Relaxed structures from a DFT study of the intrinsic stacking fault on (111) in a random zinc-blende Ga0.75Al0.25P alloy

They can include metastable forms and reference structures, such as a clean host or a free molecule. Learned potentials proposed many of the starting structures, and made any amorphous part.

The alloy (18 Al, 54 Ga and 72 P atoms), relaxed in r2SCAN:
144
Lattice="11.5812 -6.6864 0 0 13.3728 0 -1.9302 1.1144 18.9428" pbc="T T T"
Al 7.721 -4.458 0.399
Ga 5.786 -1.115 0.4
Ga 9.653 -1.108 0.406
Al 0.001 2.232 0.401
Al 3.862 2.232 0.401
Ga 7.724 2.232 0.403
Ga 1.931 5.58 0.411
Ga 5.794 5.57 0.408
Ga 9.651 5.566 0.405
Ga -0.001 8.915 0.405
Ga 3.858 8.915 0.404
Ga 1.929 12.255 0.403
P 7.727 -4.46 2.775
P 1.928 -1.112 2.776
P 5.785 -1.114 2.773
P 9.653 -1.117 2.779
P 0.003 2.231 2.778
P 3.861 2.234 2.778
P 7.719 2.235 2.776
P 1.93 5.572 2.782
P 5.793 5.572 2.781
P 9.652 5.571 2.778
P -0.007 8.913 2.777
P 3.859 8.909 2.776
Ga 9.656 -3.346 3.571
Ga -0.003 0.004 3.566
Ga 3.857 0.007 3.565
Al 7.718 0.002 3.559
Ga 1.931 3.345 3.573
Ga 5.79 3.347 3.572
Ga 9.647 3.345 3.568
Ga 0 6.684 3.569
Ga 3.861 6.681 3.568
Ga 7.724 6.685 3.57
Al 1.927 10.026 3.56
Al 5.793 10.025 3.561
P 5.793 -3.345 5.929
P 9.652 -3.341 5.932
P -0.002 0.001 5.929
P 3.861 0 5.929
P 7.719 -0.002 5.926
P 1.931 3.35 5.934
P 5.791 3.347 5.932
P 9.646 3.341 5.931
P -0.002 6.686 5.93
P 3.863 6.686 5.931
P 7.721 6.686 5.931
P 1.927 10.025 5.927
Ga 9.648 -5.57 6.717
Ga 7.724 -2.23 6.72
Al 1.93 1.118 6.715
Ga 5.792 1.118 6.715
Ga 9.648 1.111 6.715
Ga -0.001 4.46 6.719
Ga 3.862 4.461 6.72
Ga 7.719 4.46 6.718
Ga 1.931 7.793 6.718
Ga 5.792 7.8 6.718
Al -0.003 11.144 6.718
Al 3.86 11.139 6.718
P 9.654 -5.572 9.081
P 7.723 -2.232 9.082
P 1.929 1.115 9.082
P 5.788 1.116 9.079
P 9.653 1.11 9.079
P 0.004 4.456 9.082
P 3.862 4.458 9.083
P 7.723 4.461 9.08
P 1.932 7.796 9.081
P 5.793 7.8 9.08
P -0.001 11.146 9.085
P 3.858 11.141 9.083
Ga 1.929 -1.112 9.875
Al 5.787 -1.115 9.869
Ga 9.656 -1.121 9.867
Ga 0 2.229 9.871
Ga 3.856 2.23 9.869
Al 7.722 2.23 9.865
Ga 1.933 5.569 9.87
Ga 5.791 5.575 9.867
Ga 9.65 5.577 9.872
Al 0.001 8.914 9.869
Ga 3.86 8.91 9.868
Ga 7.725 8.911 9.866
P 7.721 -4.458 12.23
P 5.788 -1.111 12.235
P 9.652 -1.116 12.232
P 0 2.228 12.232
P 3.859 2.23 12.232
P 7.724 2.233 12.232
P 1.93 5.571 12.234
P 5.79 5.575 12.231
P 9.65 5.574 12.235
P -0.001 8.915 12.235
P 3.855 8.912 12.231
P 1.926 12.259 12.236
Ga 9.653 -3.347 13.016
Ga -0.002 0.001 13.021
Ga 3.853 0.002 13.022
Al 7.722 0.004 13.023
Ga 1.929 3.342 13.019
Al 5.791 3.346 13.021
Ga 9.656 3.348 13.025
Ga 0 6.685 13.02
Ga 3.859 6.685 13.018
Ga 7.722 6.688 13.02
Ga 1.928 10.03 13.021
Al 5.786 10.028 13.02
P 9.65 -3.348 15.381
P 0 0 15.383
P 3.862 0.002 15.384
P 7.722 0.002 15.387
P 1.934 3.342 15.382
P 5.793 3.343 15.386
P 9.653 3.346 15.387
P 0 6.686 15.384
P 3.861 6.683 15.382
P 7.722 6.684 15.383
P 1.93 10.031 15.383
P 5.787 10.026 15.384
Ga 3.856 -2.226 16.176
Al 7.719 -2.23 16.179
Ga 1.931 1.111 16.175
Ga 5.79 1.117 16.181
Ga 9.651 1.119 16.179
Al 0 4.455 16.175
Ga 3.866 4.456 16.177
Ga 7.722 4.458 16.18
Al 1.931 7.802 16.178
Ga 5.791 7.794 16.177
Ga 9.651 7.794 16.176
Ga 0.001 11.147 16.177
P 1.928 1.115 18.549
P 3.856 11.144 18.548
P 7.72 -2.225 18.551
P 5.79 1.116 18.553
P 9.653 1.118 18.553
P 0.002 4.464 18.55
P 3.865 4.458 18.55
P 7.723 4.455 18.552
P 1.933 7.801 18.553
P 5.792 7.796 18.55
P 9.65 7.798 18.551
P -0.002 11.142 18.551

The alloy (18 Al, 54 Ga and 72 P atoms), relaxed in r2SCAN:
144
Lattice="11.5812 -6.6864 0 0 13.3728 0 0 -2.2288 18.9432" pbc="T T T"
Ga 7.716 -4.459 0.401
Al 1.931 -1.109 0.396
Al 5.792 -1.111 0.399
Ga 9.654 -1.111 0.406
Ga 0.002 2.231 0.41
Ga 3.862 2.234 0.407
Ga 7.724 2.228 0.404
Ga 1.928 5.571 0.41
Ga 5.788 5.569 0.404
Al 9.652 5.572 0.398
Ga 0.002 8.91 0.404
Ga 3.859 8.912 0.406
P 7.714 -4.458 2.774
P 1.934 -1.111 2.774
P 5.791 -1.109 2.777
P 9.649 -1.108 2.778
P 0.002 2.224 2.782
P 3.862 2.228 2.779
P 7.723 2.229 2.778
P 1.922 5.569 2.78
P 5.791 5.564 2.776
P 9.659 5.57 2.775
P 0.002 8.914 2.777
P 3.858 8.918 2.778
Ga 5.787 -3.337 3.566
Al 9.648 -3.342 3.558
Ga 0.007 -0.004 3.573
Ga 3.861 0.002 3.572
Ga 7.72 0.004 3.571
Ga 11.576 0.002 3.57
Ga 1.931 3.339 3.569
Ga 5.792 3.337 3.569
Ga 9.654 3.341 3.568
Al 3.858 6.682 3.56
Al 7.724 6.68 3.561
Ga 1.928 10.035 3.564
P 5.792 -3.344 5.929
P 9.65 -3.346 5.926
P 0.002 0.001 5.934
P 3.861 0.006 5.934
P 7.721 0.003 5.932
P 11.577 -0.002 5.932
P 1.929 3.341 5.931
P 5.793 3.342 5.931
P 9.651 3.343 5.93
P 3.858 6.681 5.927
P 7.724 6.684 5.929
P 1.928 10.031 5.928
Ga 9.654 -5.574 6.72
Al 3.86 -2.225 6.715
Ga 7.722 -2.226 6.715
Ga 11.578 -2.233 6.715
Ga 1.93 1.116 6.72
Ga 5.792 1.117 6.72
Ga 9.649 1.117 6.717
Ga 3.862 4.45 6.718
Ga 7.723 4.456 6.718
Ga 11.579 4.459 6.718
Al 1.927 7.801 6.717
Al 5.791 7.796 6.718
P 9.652 -5.572 9.083
P 3.858 -2.226 9.081
P 7.717 -2.225 9.079
P 1.933 1.114 9.082
P 5.791 1.117 9.083
P 9.651 1.12 9.08
P 0.001 4.456 9.079
P 3.862 4.455 9.081
P 7.722 4.459 9.08
P 1.928 7.805 9.084
P 5.787 7.8 9.083
P 0.001 11.147 9.081
Al 7.717 -4.457 9.869
Ga 1.93 -1.113 9.871
Ga 5.785 -1.112 9.869
Al 9.651 -1.112 9.865
Ga 0.004 2.224 9.867
Ga 3.862 2.227 9.871
Ga 7.721 2.234 9.867
Ga 11.579 2.235 9.871
Al 1.931 5.573 9.869
Ga 5.79 5.568 9.868
Ga 9.654 5.57 9.866
Ga 3.859 8.919 9.874
P 7.719 -4.456 12.235
P 1.931 -1.117 12.233
P 5.79 -1.115 12.232
P 9.655 -1.112 12.232
P 0.002 2.226 12.232
P 3.861 2.226 12.234
P 7.721 2.231 12.231
P 1.931 5.57 12.235
P 5.787 5.567 12.232
P 9.652 5.571 12.23
P 0 8.916 12.234
P 3.857 8.914 12.235
Ga 5.783 -3.342 13.022
Al 9.653 -3.341 13.024
Ga 0.003 -0.005 13.016
Ga 3.86 -0.003 13.019
Al 7.722 0.001 13.021
Ga 1.931 3.341 13.02
Ga 5.79 3.341 13.019
Ga 9.653 3.344 13.019
Ga 0.005 6.69 13.025
Ga 3.859 6.686 13.021
Al 7.717 6.684 13.021
Ga 1.929 10.029 13.02
P 11.58 -6.688 15.381
P 5.792 -3.342 15.384
P 9.652 -3.342 15.388
P 3.863 0.001 15.383
P 7.722 0.002 15.386
P 1.929 3.343 15.384
P 5.791 3.34 15.383
P 9.651 3.341 15.382
P 0.001 6.69 15.386
P 3.86 6.689 15.384
P 7.718 6.685 15.385
P 1.93 10.03 15.382
Al 9.649 -5.574 16.182
Ga 3.862 -2.227 16.173
Ga 7.722 -2.225 16.18
Al 1.929 1.112 16.177
Ga 5.794 1.112 16.179
Ga 9.652 1.113 16.179
Ga 0 4.462 16.179
Al 3.86 4.459 16.178
Ga 7.719 4.454 16.176
Ga 1.931 7.802 16.176
Ga 5.788 7.802 16.177
Ga -0.001 11.142 16.172
P 3.863 -2.222 18.547
P 7.717 4.455 18.549
P 11.58 4.463 18.546
P 9.651 -5.571 18.556
P 7.725 -2.228 18.552
P 1.93 1.116 18.554
P 5.793 1.114 18.553
P 9.654 1.112 18.551
P 0.003 4.456 18.553
P 3.858 4.455 18.553
P 1.931 7.8 18.55
P 5.787 7.801 18.55

The alloy (18 Al, 54 Ga and 72 P atoms), relaxed in r2SCAN:
144
Lattice="11.5812 -6.6864 0 0 13.3728 0 1.9302 1.1144 18.9429" pbc="T T T"
Al 11.581 -4.457 0.403
Ga 5.789 -1.118 0.404
Ga 9.649 -1.113 0.402
Al 3.86 2.233 0.398
Al 7.724 2.232 0.399
Ga 11.585 2.233 0.403
Ga 1.932 5.578 0.409
Ga 5.792 5.576 0.408
Ga 9.654 5.571 0.405
Ga 3.857 8.915 0.408
Ga 7.716 8.912 0.403
Ga 1.93 12.253 0.404
P 11.589 -4.461 2.778
P 5.788 -1.112 2.777
P 9.646 -1.113 2.775
P 3.865 2.232 2.776
P 7.722 2.235 2.776
P 11.58 2.235 2.776
P 1.932 5.568 2.781
P 5.792 5.571 2.78
P 9.653 5.573 2.779
P 3.853 8.913 2.778
P 7.719 8.908 2.775
P 1.931 12.258 2.777
Al 9.653 -3.349 3.56
Ga 3.858 0.005 3.565
Ga 7.718 0.007 3.565
Al 11.579 0.003 3.56
Ga 1.937 3.34 3.573
Ga 5.792 3.345 3.572
Ga 9.651 3.347 3.57
Ga 3.862 6.683 3.568
Ga 7.722 6.681 3.569
Ga 11.584 6.684 3.57
Ga 1.926 10.032 3.569
Al 5.787 10.026 3.561
P 9.654 -3.345 5.928
P 3.859 0.001 5.928
P 7.722 0 5.929
P 11.581 -0.002 5.927
P 1.933 3.345 5.933
P 5.792 3.35 5.934
P 9.652 3.347 5.932
P 3.86 6.685 5.93
P 7.724 6.685 5.931
P 11.582 6.686 5.931
P 1.927 10.028 5.932
P 5.789 10.026 5.927
Al 7.721 -2.233 6.718
Ga 11.584 -2.23 6.72
Ga 1.928 1.116 6.718
Al 5.79 1.118 6.715
Ga 9.653 1.118 6.715
Ga 3.86 4.46 6.72
Ga 7.722 4.46 6.72
Ga 11.58 4.46 6.718
Ga 1.928 7.797 6.715
Ga 5.792 7.793 6.718
Ga 9.653 7.8 6.718
Al 3.858 11.144 6.718
P 7.716 -2.232 9.083
P 11.581 -2.231 9.082
P 1.931 1.115 9.081
P 5.788 1.115 9.082
P 9.646 1.116 9.079
P 3.862 4.456 9.082
P 7.72 4.458 9.083
P 11.581 4.461 9.081
P 1.93 7.797 9.079
P 5.791 7.796 9.081
P 9.651 7.801 9.08
P 3.857 11.146 9.084
Ga 11.583 -4.461 9.866
Ga 5.788 -1.112 9.875
Al 9.646 -1.115 9.87
Ga 3.859 2.229 9.871
Ga 7.715 2.23 9.869
Al 11.58 2.23 9.865
Ga 1.933 5.566 9.867
Ga 5.792 5.569 9.87
Ga 9.65 5.576 9.867
Al 3.86 8.914 9.869
Ga 7.719 8.91 9.868
Ga 1.927 12.264 9.872
P 11.583 -4.457 12.23
P 5.788 -1.114 12.236
P 9.651 -1.111 12.236
P 3.862 2.228 12.232
P 7.721 2.23 12.232
P 11.587 2.233 12.231
P 1.933 5.57 12.231
P 5.793 5.571 12.234
P 9.652 5.576 12.231
P 3.863 8.915 12.235
P 7.718 8.913 12.231
P 1.931 12.261 12.235
Al 9.648 -3.344 13.021
Ga 3.86 0.001 13.021
Ga 7.714 0.002 13.022
Al 11.584 0.004 13.023
Ga 1.934 3.339 13.016
Ga 5.791 3.341 13.018
Al 9.654 3.346 13.02
Ga 3.862 6.685 13.019
Ga 7.721 6.686 13.018
Ga 11.583 6.689 13.02
Ga 1.937 10.034 13.025
Ga 5.79 10.031 13.021
P 9.646 -3.347 15.386
P 3.86 0 15.383
P 7.72 0 15.385
P 11.582 0.001 15.388
P 1.928 3.339 15.381
P 5.793 3.341 15.382
P 9.653 3.343 15.385
P 3.86 6.686 15.383
P 7.722 6.684 15.383
P 11.58 6.685 15.383
P 1.932 10.033 15.386
P 5.79 10.032 15.384
Ga 7.717 -2.227 16.179
Al 11.577 -2.231 16.18
Ga 1.929 1.108 16.175
Ga 5.791 1.111 16.176
Ga 9.649 1.114 16.18
Al 3.859 4.455 16.174
Ga 7.724 4.456 16.175
Ga 11.584 4.459 16.178
Ga 1.93 7.805 16.179
Al 5.791 7.802 16.177
Ga 9.651 7.796 16.179
Ga 3.861 11.147 16.177
P 1.931 1.112 18.55
P 3.858 4.463 18.549
P 7.723 4.462 18.548
P 11.587 4.459 18.55
P 7.717 -2.231 18.552
P 11.577 -2.23 18.552
P 5.789 1.113 18.55
P 9.649 1.113 18.552
P 1.931 7.804 18.553
P 5.792 7.803 18.553
P 9.653 7.798 18.553
P 3.863 11.143 18.55

The alloy (18 Al, 54 Ga and 72 P atoms), relaxed in r2SCAN:
144
Lattice="11.5812 -6.6864 0 0 13.3728 0 0 -2.2288 18.9428" pbc="T T T"
Al 9.65 -5.575 0.39
Ga 3.86 -2.231 0.387
Ga 7.719 -2.226 0.388
Al 1.929 1.111 0.39
Al 5.791 1.112 0.389
Ga 9.654 1.114 0.388
Ga 0.003 4.465 0.392
Ga 3.861 4.46 0.391
Ga 7.718 4.455 0.386
Ga 1.929 7.805 0.388
Ga 5.788 7.802 0.384
Ga 0 11.141 0.388
P 9.658 -5.577 2.763
P 3.858 -2.225 2.761
P 7.721 -2.224 2.762
P 1.93 1.111 2.765
P 5.79 1.112 2.764
P 9.65 1.113 2.762
P 0.006 4.463 2.764
P 3.863 4.453 2.763
P 7.718 4.451 2.761
P 11.579 4.458 2.762
P 1.926 7.805 2.76
P 5.792 7.805 2.758
Ga 5.789 -3.336 3.553
Al 9.654 -3.343 3.553
Ga 0.006 -0.005 3.567
Ga 3.861 0.002 3.565
Ga 7.72 0.003 3.562
Ga 11.579 0.004 3.559
Ga 1.933 3.341 3.56
Ga 5.791 3.337 3.561
Ga 9.65 3.341 3.557
Al 3.859 6.687 3.55
Al 7.724 6.683 3.554
Ga 1.926 10.034 3.554
P 5.794 -3.342 5.927
P 9.652 -3.346 5.93
P 0.002 -0.001 5.938
P 3.861 0.007 5.935
P 7.72 0.003 5.934
P 11.575 -0.002 5.932
P 1.929 3.342 5.932
P 5.793 3.341 5.934
P 9.65 3.342 5.93
P 3.859 6.681 5.926
P 7.727 6.681 5.931
P 1.926 10.033 5.927
Ga 9.655 -5.574 6.726
Al 3.86 -2.225 6.713
Ga 7.724 -2.226 6.72
Ga 11.579 -2.232 6.72
Ga 1.93 1.117 6.724
Ga 5.792 1.117 6.725
Ga 9.649 1.116 6.721
Ga 3.861 4.45 6.722
Ga 7.723 4.454 6.724
Ga 11.577 4.457 6.723
Al 1.927 7.801 6.714
Al 5.793 7.796 6.713
P 9.653 -5.575 9.087
P 3.859 -2.228 9.081
P 7.717 -2.227 9.084
P 1.934 1.112 9.086
P 5.791 1.114 9.087
P 9.651 1.119 9.083
P 0.001 4.454 9.083
P 3.862 4.454 9.084
P 7.722 4.458 9.085
P 1.928 7.804 9.082
P 5.787 7.798 9.08
P 0.002 11.144 9.085
Al 7.716 -4.459 9.871
Ga 1.931 -1.115 9.874
Ga 5.784 -1.114 9.872
Al 9.651 -1.113 9.868
Ga 0.004 2.223 9.871
Ga 3.862 2.227 9.873
Ga 7.72 2.232 9.871
Ga 11.58 2.233 9.874
Al 1.931 5.574 9.87
Ga 5.79 5.569 9.869
Ga 9.654 5.568 9.871
Ga 3.859 8.917 9.874
P 7.719 -4.454 12.237
P 1.931 -1.114 12.235
P 5.789 -1.112 12.236
P 9.655 -1.108 12.235
P 0.002 2.228 12.234
P 3.861 2.228 12.236
P 7.721 2.233 12.234
P 1.931 5.574 12.236
P 5.787 5.571 12.233
P 9.652 5.573 12.235
P 0 8.918 12.237
P 3.858 8.916 12.235
Ga 5.783 -3.341 13.024
Al 9.653 -3.338 13.024
Ga 0.004 -0.003 13.02
Ga 3.86 -0.001 13.022
Al 7.722 0.003 13.025
Ga 1.931 3.344 13.021
Ga 5.79 3.344 13.019
Ga 9.652 3.345 13.022
Ga 0.005 6.692 13.028
Ga 3.859 6.689 13.022
Al 7.717 6.686 13.024
Ga 1.93 10.03 13.021
P 11.58 -6.692 15.386
P 5.792 -3.343 15.387
P 9.652 -3.342 15.388
P 3.863 -0.002 15.387
P 7.722 0 15.391
P 1.928 3.342 15.385
P 5.79 3.34 15.383
P 9.65 3.34 15.386
P 0.001 6.69 15.39
P 3.86 6.689 15.386
P 7.717 6.683 15.389
P 1.93 10.028 15.384
Al 9.649 -5.573 16.178
Ga 3.861 -2.233 16.171
Ga 7.722 -2.228 16.177
Al 1.929 1.113 16.173
Ga 5.793 1.114 16.174
Ga 9.652 1.114 16.178
Ga -0.001 4.462 16.175
Al 3.86 4.459 16.172
Ga 7.719 4.452 16.174
Ga 1.931 7.803 16.174
Ga 5.788 7.803 16.175
Ga -0.001 11.137 16.17
P 9.653 -5.571 18.542
P 3.861 -2.23 18.536
P 7.723 -2.227 18.539
P 1.93 1.115 18.54
P 5.789 1.114 18.537
P 9.651 1.114 18.54
P 0.003 4.462 18.538
P 3.858 4.459 18.537
P 7.718 4.455 18.536
P 11.58 4.455 18.535
P 1.931 7.802 18.537
P 5.79 7.802 18.537

The alloy (18 Al, 54 Ga and 72 P atoms), relaxed in r2SCAN:
144
Lattice="11.5812 -6.6864 0 0 13.3728 0 1.9302 1.1144 18.9424" pbc="T T T"
Ga 7.72 -2.227 0.386
Ga 11.583 -2.224 0.389
Al 1.929 1.111 0.389
Al 5.791 1.114 0.389
Ga 9.651 1.116 0.386
Ga 3.861 4.461 0.393
Ga 7.719 4.457 0.387
Ga 11.581 4.454 0.389
Ga 1.932 7.803 0.391
Ga 5.788 7.796 0.388
Al 9.649 7.795 0.392
Ga 3.857 11.142 0.386
P 7.722 -2.225 2.76
P 11.588 -2.229 2.762
P 1.928 1.113 2.765
P 5.787 1.117 2.764
P 9.65 1.118 2.761
P 3.862 4.457 2.765
P 7.72 4.456 2.762
P 11.58 4.457 2.763
P 1.935 7.804 2.763
P 5.793 7.796 2.762
P 9.65 7.792 2.765
P 3.855 11.147 2.76
Al 5.788 10.029 3.55
Al 9.656 -3.347 3.552
Ga 3.856 0.002 3.56
Ga 7.72 0.007 3.556
Al 11.584 0.002 3.553
Ga 1.935 3.341 3.561
Ga 5.792 3.347 3.561
Ga 9.649 3.346 3.558
Ga 3.863 6.685 3.558
Ga 7.72 6.678 3.562
Ga 11.583 6.682 3.565
Ga 1.927 10.032 3.558
P 9.659 -3.346 5.93
P 3.856 0.002 5.931
P 7.725 0.002 5.929
P 11.582 -0.002 5.93
P 1.932 3.345 5.934
P 9.65 3.346 5.931
P 5.791 3.352 5.933
P 3.859 6.686 5.931
P 7.723 6.684 5.934
P 11.581 6.685 5.935
P 1.924 10.027 5.932
P 5.789 10.024 5.926
Al 7.723 -2.234 6.714
Ga 11.587 -2.23 6.726
Ga 1.926 1.117 6.723
Al 5.791 1.12 6.712
Ga 9.654 1.119 6.72
Ga 3.86 4.461 6.723
Ga 7.722 4.46 6.725
Ga 11.578 4.458 6.721
Ga 1.929 7.797 6.72
Ga 5.792 7.793 6.722
Ga 9.653 7.799 6.723
Al 3.857 11.143 6.716
P 7.718 -2.231 9.081
P 11.583 -2.231 9.087
P 1.932 1.116 9.085
P 5.79 1.116 9.081
P 9.648 1.117 9.084
P 3.864 4.456 9.084
P 7.722 4.458 9.087
P 11.582 4.462 9.083
P 1.932 7.798 9.083
P 5.792 7.798 9.084
P 9.652 7.802 9.084
P 3.859 11.147 9.083
Ga 11.584 -4.461 9.871
Ga 5.79 -1.111 9.874
Al 9.646 -1.115 9.871
Ga 3.861 2.229 9.873
Ga 7.715 2.23 9.872
Al 11.581 2.231 9.868
Ga 1.935 5.566 9.87
Ga 5.793 5.57 9.872
Ga 9.651 5.576 9.87
Al 3.861 8.917 9.871
Ga 7.72 8.912 9.87
Ga 1.929 12.263 9.873
P 11.581 -4.459 12.235
P 5.787 -1.115 12.235
P 9.648 -1.113 12.237
P 3.861 2.227 12.235
P 7.718 2.229 12.235
P 11.584 2.232 12.235
P 1.931 5.569 12.234
P 5.79 5.57 12.235
P 9.65 5.574 12.233
P 3.86 8.915 12.237
P 7.716 8.913 12.234
P 1.929 12.259 12.236
Al 9.646 -3.345 13.024
Ga 3.859 0 13.021
Ga 7.713 0.001 13.024
Al 11.582 0.003 13.024
Ga 1.934 3.339 13.019
Ga 5.789 3.341 13.022
Al 9.651 3.345 13.024
Ga 3.86 6.685 13.021
Ga 7.719 6.685 13.019
Ga 11.582 6.687 13.022
Ga 1.934 10.034 13.028
Ga 5.788 10.03 13.023
P 9.649 -3.345 15.39
P 3.862 0 15.383
P 7.723 0.001 15.387
P 11.583 0.002 15.388
P 1.931 3.34 15.385
P 5.795 3.343 15.386
P 9.653 3.345 15.39
P 3.86 6.688 15.384
P 7.722 6.685 15.383
P 11.582 6.685 15.385
P 1.931 10.035 15.39
P 5.791 10.034 15.387
Ga 7.719 -2.226 16.176
Al 11.581 -2.229 16.177
Ga 1.931 1.109 16.17
Ga 5.792 1.112 16.17
Ga 9.652 1.117 16.176
Al 3.861 4.457 16.172
Ga 7.724 4.459 16.174
Ga 11.582 4.459 16.178
Ga 1.93 7.807 16.176
Al 5.791 7.803 16.172
Ga 9.65 7.796 16.174
Ga 3.861 11.147 16.174
P 7.719 -2.231 18.538
P 11.583 -2.231 18.54
P 1.929 1.111 18.535
P 5.791 1.113 18.535
P 9.652 1.115 18.538
P 3.862 4.458 18.538
P 7.719 4.459 18.538
P 11.581 4.458 18.539
P 1.932 7.805 18.539
P 5.788 7.802 18.538
P 9.648 7.799 18.537
P 3.859 11.143 18.537

The alloy (18 Al, 54 Ga and 72 P atoms), relaxed in r2SCAN:
144
Lattice="11.5812 -6.6864 0 0 13.3728 0 -1.9302 1.1144 18.9423" pbc="T T T"
Ga 7.723 -2.23 0.386
Al 1.93 1.112 0.389
Al 5.79 1.115 0.389
Ga 9.656 1.115 0.387
Ga 0.001 4.462 0.393
Ga 3.862 4.462 0.392
Ga 7.719 4.458 0.388
Ga 1.931 7.799 0.39
Ga 5.789 7.797 0.388
Al 9.65 7.798 0.392
Ga -0.001 11.142 0.386
Ga 3.86 11.142 0.384
P 3.861 -2.226 2.759
P 7.727 -2.23 2.76
P 1.927 1.115 2.764
P 5.789 1.119 2.764
P 9.656 1.117 2.761
P 0.001 4.458 2.765
P 3.861 4.456 2.765
P 7.719 4.457 2.763
P 1.932 7.796 2.762
P 5.79 7.795 2.762
P 9.649 7.8 2.766
P -0.005 11.147 2.76
Al 5.795 -3.346 3.551
Ga 9.656 -3.345 3.561
Ga -0.004 0.002 3.561
Ga 3.858 0.005 3.56
Al 7.723 0.001 3.554
Ga 1.931 3.346 3.56
Ga 5.79 3.348 3.562
Ga 9.648 3.345 3.556
Ga 0.002 6.685 3.559
Ga 3.861 6.681 3.558
Ga 7.72 6.683 3.561
Al 1.928 10.029 3.551
P 5.798 -3.347 5.929
P 9.653 -3.342 5.934
P -0.005 0.002 5.931
P 3.864 0.001 5.932
P 7.722 -0.003 5.931
P 5.789 3.346 5.933
P 9.644 3.34 5.93
P 1.93 3.352 5.932
P -0.001 6.686 5.931
P 3.863 6.685 5.932
P 7.719 6.685 5.933
P 1.928 10.024 5.927
Ga 9.646 -5.57 6.722
Ga 7.726 -2.231 6.726
Al 1.929 1.12 6.713
Ga 5.794 1.118 6.72
Ga 9.649 1.111 6.72
Ga -0.001 4.461 6.723
Ga 3.86 4.461 6.724
Ga 7.718 4.459 6.721
Ga 1.931 7.793 6.722
Ga 5.792 7.798 6.724
Al -0.004 11.143 6.716
Al 3.863 11.138 6.715
P 9.652 -5.57 9.085
P 7.722 -2.231 9.088
P 1.928 1.116 9.081
P 5.787 1.117 9.083
P 9.652 1.112 9.083
P 0.003 4.456 9.084
P 3.86 4.458 9.086
P 7.721 4.462 9.083
P 1.931 7.797 9.084
P 5.791 7.802 9.085
P -0.003 11.147 9.083
P 3.857 11.141 9.081
Ga 1.929 -1.112 9.874
Al 5.785 -1.115 9.872
Ga 9.655 -1.12 9.87
Ga 0 2.229 9.873
Ga 3.854 2.23 9.872
Al 7.72 2.231 9.868
Ga 1.932 5.57 9.873
Ga 5.79 5.576 9.87
Ga 9.65 5.577 9.873
Al 0.001 8.916 9.871
Ga 3.859 8.912 9.871
Ga 7.724 8.912 9.871
P 7.723 -4.459 12.235
P 5.79 -1.113 12.237
P 9.654 -1.118 12.234
P 0.003 2.227 12.235
P 3.86 2.229 12.235
P 7.726 2.232 12.235
P 1.932 5.57 12.235
P 5.792 5.574 12.233
P 9.652 5.573 12.236
P 0.002 8.915 12.237
P 3.858 8.913 12.234
P 1.929 12.258 12.235
Ga 9.656 -3.348 13.019
Ga 0 0 13.021
Ga 3.854 0.001 13.024
Al 7.724 0.003 13.024
Ga 1.93 3.341 13.022
Al 5.792 3.345 13.024
Ga 9.657 3.347 13.028
Ga 0.002 6.685 13.02
Ga 3.861 6.685 13.019
Ga 7.723 6.687 13.022
Ga 1.93 10.03 13.023
Al 5.788 10.028 13.024
P 9.649 -3.346 15.385
P -0.001 0 15.384
P 3.86 0.001 15.387
P 7.721 0.003 15.388
P 1.932 3.344 15.386
P 5.79 3.345 15.39
P 9.65 3.348 15.39
P -0.003 6.688 15.384
P 3.859 6.685 15.383
P 7.719 6.685 15.385
P 1.929 10.034 15.387
P 5.786 10.028 15.39
Ga 3.857 -2.226 16.176
Al 7.719 -2.228 16.177
Ga 1.93 1.112 16.169
Ga 5.79 1.117 16.177
Ga 9.649 1.12 16.175
Al -0.002 4.458 16.173
Ga 3.862 4.459 16.174
Ga 7.72 4.459 16.177
Al 1.929 7.803 16.172
Ga 5.788 7.796 16.174
Ga 9.65 7.795 16.169
Ga -0.001 11.147 16.174
P 7.724 -2.23 18.541
P 1.931 1.113 18.534
P 5.793 1.115 18.538
P 9.654 1.116 18.538
P 0.001 4.459 18.539
P 3.86 4.459 18.538
P 7.721 4.457 18.538
P 1.929 7.802 18.537
P 5.789 7.799 18.537
P 9.65 7.798 18.535
P 0 11.141 18.537
P 3.861 11.142 18.537
